Relaxed structures from a DFT study of cyclo[CCCHCHCH] adsorbed on Al-terminated RuAl(100)

They can include metastable forms and reference structures, such as a clean host or a free molecule. Learned potentials proposed many of the starting structures, and made any amorphous part.

A slab (Al48C5H3Ru36), relaxed in rev-vdW-DF2 with the first 48 atoms held:
92
Lattice="10.7907 0 0 -4.1503 9.9606 0 0 0 27.5" pbc="T T F"
Al 0 0 6
Al 4.15 0.83 6
Al 8.3 1.66 6
Al 1.66 2.49 6
Al 5.81 3.32 6
Al -0.83 4.15 6
Al 3.32 4.98 6
Al 7.471 5.81 6
Al 0.83 6.64 6
Al 4.98 7.471 6
Al -1.66 8.3 6
Al 2.49 9.131 6
Ru 2.075 0.415 7.496
Ru 6.225 1.245 7.496
Ru -0.415 2.075 7.496
Ru 3.735 2.905 7.496
Ru 7.886 3.735 7.496
Ru 1.245 4.565 7.496
Ru 5.395 5.395 7.496
Ru -1.245 6.225 7.496
Ru 2.905 7.056 7.496
Ru 7.055 7.886 7.496
Ru 0.415 8.716 7.496
Ru 4.565 9.546 7.496
Al 0 0 8.993
Al 4.15 0.83 8.993
Al 8.3 1.66 8.993
Al 1.66 2.49 8.993
Al 5.81 3.32 8.993
Al -0.83 4.15 8.993
Al 3.32 4.98 8.993
Al 7.471 5.81 8.993
Al 0.83 6.64 8.993
Al 4.98 7.471 8.993
Al -1.66 8.3 8.993
Al 2.49 9.131 8.993
Ru 2.075 0.415 10.489
Ru 6.225 1.245 10.489
Ru -0.415 2.075 10.489
Ru 3.735 2.905 10.489
Ru 7.886 3.735 10.489
Ru 1.245 4.565 10.489
Ru 5.395 5.395 10.489
Ru -1.245 6.225 10.489
Ru 2.905 7.056 10.489
Ru 7.055 7.886 10.489
Ru 0.415 8.716 10.489
Ru 4.565 9.546 10.489
Al 4.142 0.837 11.986
Al 8.287 1.657 11.966
Al 1.67 2.485 11.986
Al 5.801 3.314 11.971
Al -0.832 4.166 11.965
Al 3.318 4.969 11.971
Al 7.473 5.82 11.969
Al 0.833 6.626 11.966
Al 4.988 7.476 11.969
Al -1.661 8.299 11.988
Al 2.506 9.135 11.965
Al 6.639 9.959 11.988
Ru 2.068 0.404 13.533
Ru 6.219 1.242 13.531
Ru -0.42 2.087 13.475
Ru 7.876 3.744 13.521
Ru 1.245 4.558 13.531
Ru 5.395 5.395 13.51
Ru -1.243 6.232 13.537
Ru 2.918 7.05 13.521
Ru 7.075 7.914 13.53
Ru 0.428 8.715 13.475
Ru 4.57 9.55 13.537
Ru 3.716 2.877 13.559
Al 8.309 1.67 14.777
Al 5.795 3.318 14.787
Al -0.832 4.138 14.777
Al 3.324 4.966 14.787
Al 7.464 5.838 14.785
Al 0.836 6.652 14.777
Al 5.008 7.475 14.785
Al 2.48 9.124 14.777
Al 10.726 0.019 14.927
Al 4.174 0.813 14.888
Al 1.635 2.505 14.888
Al -1.617 8.248 14.926
C 1.289 0.545 16.275
C -1.652 9.7 16.275
C 3.502 0.483 17.024
C 1.588 1.758 17.024
H 4.455 0.079 17.379
H 0.849 2.482 17.379
C 2.915 1.676 17.503
H 3.403 2.407 18.149

A slab (Al48C5H3Ru36), relaxed in rev-vdW-DF2 with the first 48 atoms held:
92
Lattice="10.7907 0 0 -4.1503 9.9606 0 0 0 27.5" pbc="T T F"
Al 0 0 6
Al 4.15 0.83 6
Al 8.3 1.66 6
Al 1.66 2.49 6
Al 5.81 3.32 6
Al -0.83 4.15 6
Al 3.32 4.98 6
Al 7.471 5.81 6
Al 0.83 6.64 6
Al 4.98 7.471 6
Al -1.66 8.3 6
Al 2.49 9.131 6
Ru 2.075 0.415 7.496
Ru 6.225 1.245 7.496
Ru -0.415 2.075 7.496
Ru 3.735 2.905 7.496
Ru 7.886 3.735 7.496
Ru 1.245 4.565 7.496
Ru 5.395 5.395 7.496
Ru -1.245 6.225 7.496
Ru 2.905 7.056 7.496
Ru 7.055 7.886 7.496
Ru 0.415 8.716 7.496
Ru 4.565 9.546 7.496
Al 0 0 8.993
Al 4.15 0.83 8.993
Al 8.3 1.66 8.993
Al 1.66 2.49 8.993
Al 5.81 3.32 8.993
Al -0.83 4.15 8.993
Al 3.32 4.98 8.993
Al 7.471 5.81 8.993
Al 0.83 6.64 8.993
Al 4.98 7.471 8.993
Al -1.66 8.3 8.993
Al 2.49 9.131 8.993
Ru 2.075 0.415 10.489
Ru 6.225 1.245 10.489
Ru -0.415 2.075 10.489
Ru 3.735 2.905 10.489
Ru 7.886 3.735 10.489
Ru 1.245 4.565 10.489
Ru 5.395 5.395 10.489
Ru -1.245 6.225 10.489
Ru 2.905 7.056 10.489
Ru 7.055 7.886 10.489
Ru 0.415 8.716 10.489
Ru 4.565 9.546 10.489
Al 4.16 0.836 11.97
Al 8.291 1.665 11.986
Al 1.674 2.493 11.966
Al 5.819 3.313 11.986
Al -0.829 4.152 11.988
Al 3.305 4.976 11.965
Al 7.472 5.812 11.988
Al 0.822 6.634 11.969
Al 4.978 7.484 11.966
Al -1.663 8.291 11.969
Al 2.492 9.142 11.97
Al 6.643 9.945 11.965
Ru 2.085 0.405 13.521
Ru -0.41 2.063 13.475
Ru 3.741 2.908 13.531
Ru 7.893 3.745 13.533
Ru 1.24 4.56 13.537
Ru 5.382 5.396 13.475
Ru -1.265 6.196 13.53
Ru 2.893 7.061 13.521
Ru 7.053 7.878 13.537
Ru 0.415 8.716 13.51
Ru 4.565 9.552 13.531
Ru 6.244 1.273 13.558
Al 0.002 0.012 14.777
Al 4.165 0.832 14.786
Al 1.651 2.48 14.777
Al 3.331 4.986 14.777
Al 0.802 6.636 14.785
Al 4.974 7.458 14.777
Al -1.654 8.273 14.785
Al 2.486 9.145 14.786
Al 8.325 1.644 14.887
Al 5.787 3.336 14.888
Al -0.766 4.131 14.927
Al 7.427 5.862 14.927
C 8.671 3.604 16.275
C 7.462 4.409 16.276
C 8.371 2.389 17.021
C 6.457 3.664 17.023
H 9.11 1.665 17.376
H 5.504 4.066 17.378
C 7.043 2.469 17.499
H 6.555 1.735 18.141
